Relaxed surfaces of LaNi2Ge2 (I4/mmm)

Miller indices refer to the conventional cell with roughly a = 4.2 Å, c = 9.9 Å. A slab's termination, or an adsorbate's site, needn't be the most stable one. Unless it was free, the lattice is the bulk crystal's, which may come from another functional.

A (103) slab (6 Ge, 3 La and 6 Ni atoms), relaxed in RPBE:
15
Lattice="4.2505 0 0 -2.1253 8.1071 0 0 0 22.2034" pbc="T T F"
Ni 2.124 1.454 8.32
Ge -0.001 7.213 8.341
Ge -0.001 2.428 8.577
La 2.125 4.878 8.602
Ni -0.002 0.019 8.985
Ni 0.001 6.197 10.589
Ge -0.001 3.841 10.928
La 2.125 1.421 11.102
Ge 2.126 7.109 11.276
Ni 2.124 4.753 11.614
Ni 0.002 2.824 13.219
Ge 0.001 0.415 13.627
La 0.001 6.071 13.601
Ni 2.127 1.389 13.883
Ge 2.127 3.737 13.863

A (103) slab with H added as an adsorbate (12 Ge, 1 H, 6 La and 12 Ni atoms), relaxed in RPBE with the first 16 atoms held:
31
Lattice="2.1253 8.1071 0 -8.5011 0 0 0 0 22.2034" pbc="T T F"
Ni -6.377 1.454 7.07
Ni -2.127 1.454 7.07
Ge -4.252 7.213 7.091
Ge -0.001 7.213 7.091
Ge -4.252 2.428 7.327
Ge -0.001 2.428 7.327
La -6.376 4.878 7.352
La -2.126 4.878 7.352
Ni -4.252 0.019 7.735
Ni -0.002 0.019 7.735
Ni -4.249 6.197 9.339
Ni 0.001 6.197 9.339
Ge -4.251 3.841 9.678
Ge -0.001 3.841 9.678
La -6.376 1.421 9.852
La -2.125 1.421 9.852
Ge -6.374 7.104 10.023
Ge -2.123 7.112 10.016
Ni -6.376 4.75 10.353
Ni -2.13 4.761 10.36
Ni -4.247 2.83 11.988
Ni 0.009 2.84 11.992
Ge -4.241 0.405 12.346
Ge -0.001 0.438 12.363
La -4.31 6.096 12.391
La 0.061 6.08 12.388
Ni -2.127 1.386 12.623
Ge -6.367 3.714 12.558
Ge -2.122 3.73 12.565
Ni -6.365 1.368 12.683
H -6.374 5.169 13.583

A (103) slab with H added as an adsorbate (12 Ge, 1 H, 6 La and 12 Ni atoms), relaxed in RPBE with the first 16 atoms held:
31
Lattice="2.1253 8.1071 0 -8.5011 0 0 0 0 22.2034" pbc="T T F"
Ni -6.377 1.454 7.07
Ni -2.127 1.454 7.07
Ge -4.252 7.213 7.091
Ge -0.001 7.213 7.091
Ge -4.252 2.428 7.327
Ge -0.001 2.428 7.327
La -6.376 4.878 7.352
La -2.126 4.878 7.352
Ni -4.252 0.019 7.735
Ni -0.002 0.019 7.735
Ni -4.249 6.197 9.339
Ni 0.001 6.197 9.339
Ge -4.251 3.841 9.678
Ge -0.001 3.841 9.678
La -6.376 1.421 9.852
La -2.125 1.421 9.852
Ge -6.37 7.101 10.017
Ge -2.131 7.132 10.016
Ni -2.127 4.783 10.297
Ni -6.371 4.742 10.369
Ni -4.293 2.773 11.968
Ni -0.008 2.768 11.977
La -0.008 6.023 12.347
Ge -4.226 0.402 12.374
Ge -0.061 0.391 12.372
La -4.271 6.141 12.41
Ge -2.163 3.726 12.526
Ge -6.391 3.655 12.588
Ni -2.144 1.399 12.663
Ni -6.396 1.258 12.871
H -6.404 0.042 13.851

A (103) slab with H added as an adsorbate (12 Ge, 1 H, 6 La and 12 Ni atoms), relaxed in RPBE with the first 16 atoms held:
31
Lattice="2.1253 8.1071 0 -8.5011 0 0 0 0 22.2034" pbc="T T F"
Ni -6.377 1.454 7.07
Ni -2.127 1.454 7.07
Ge -4.252 7.213 7.091
Ge -0.001 7.213 7.091
Ge -4.252 2.428 7.327
Ge -0.001 2.428 7.327
La -6.376 4.878 7.352
La -2.126 4.878 7.352
Ni -4.252 0.019 7.735
Ni -0.002 0.019 7.735
Ni -4.249 6.197 9.339
Ni 0.001 6.197 9.339
Ge -4.251 3.841 9.678
Ge -0.001 3.841 9.678
La -6.376 1.421 9.852
La -2.125 1.421 9.852
Ge -6.373 7.105 9.997
Ge -2.122 7.117 10.022
Ni -6.383 4.758 10.344
Ni -2.127 4.762 10.319
Ni -4.235 2.833 11.984
Ni 0.021 2.927 11.977
Ge -4.235 0.442 12.364
Ge 0.012 0.493 12.37
La -4.281 6.124 12.38
La 0.047 6.11 12.387
Ni -6.366 1.401 12.608
Ni -2.104 1.412 12.598
Ge -6.331 3.754 12.612
Ge -2.135 3.769 12.581
H -6.368 6.927 13.194

A (103) slab with S added as an adsorbate (12 Ge, 6 La, 12 Ni and 1 S atoms), relaxed in RPBE with the first 16 atoms held:
31
Lattice="2.1253 8.1071 0 -8.5011 0 0 0 0 22.2034" pbc="T T F"
Ni -6.377 1.454 7.07
Ni -2.127 1.454 7.07
Ge -4.252 7.213 7.091
Ge -0.001 7.213 7.091
Ge -4.252 2.428 7.327
Ge -0.001 2.428 7.327
La -6.376 4.878 7.352
La -2.126 4.878 7.352
Ni -4.252 0.019 7.735
Ni -0.002 0.019 7.735
Ni -4.249 6.197 9.339
Ni 0.001 6.197 9.339
Ge -4.251 3.841 9.678
Ge -0.001 3.841 9.678
La -6.376 1.421 9.852
La -2.125 1.421 9.852
Ge -6.377 7.078 10.035
Ge -2.122 7.118 10.019
Ni -2.128 4.773 10.33
Ni -6.378 4.721 10.457
Ni -4.251 2.823 11.94
Ni 0.014 2.865 11.928
Ge -0.011 0.479 12.287
Ge -4.228 0.4 12.35
Ge -2.126 3.737 12.515
La -4.327 6.124 12.539
La 0.084 6.101 12.537
Ni -6.363 1.337 12.638
Ni -2.126 1.409 12.628
Ge -6.364 3.668 12.648
S -6.363 5.257 14.358

A (103) slab with S added as an adsorbate (12 Ge, 6 La, 12 Ni and 1 S atoms), relaxed in RPBE with the first 16 atoms held:
31
Lattice="2.1253 8.1071 0 -8.5011 0 0 0 0 22.2034" pbc="T T F"
Ni -6.377 1.454 7.07
Ni -2.127 1.454 7.07
Ge -4.252 7.213 7.091
Ge -0.001 7.213 7.091
Ge -4.252 2.428 7.327
Ge -0.001 2.428 7.327
La -6.376 4.878 7.352
La -2.126 4.878 7.352
Ni -4.252 0.019 7.735
Ni -0.002 0.019 7.735
Ni -4.249 6.197 9.339
Ni 0.001 6.197 9.339
Ge -4.251 3.841 9.678
Ge -0.001 3.841 9.678
La -6.376 1.421 9.852
La -2.125 1.421 9.852
Ge -6.371 7.109 10.011
Ge -2.124 7.101 10.019
Ni -2.131 4.763 10.348
Ni -6.38 4.748 10.363
Ni 0.038 2.876 11.94
Ni -4.253 2.979 11.99
Ge 0.028 0.472 12.302
Ge -4.245 0.59 12.485
Ge -2.074 3.742 12.532
La -4.195 6.172 12.518
La -0.037 6.178 12.502
Ni -2.089 1.424 12.585
Ni -6.37 1.484 12.583
Ge -6.393 3.833 12.635
S -2.111 7.033 14.213
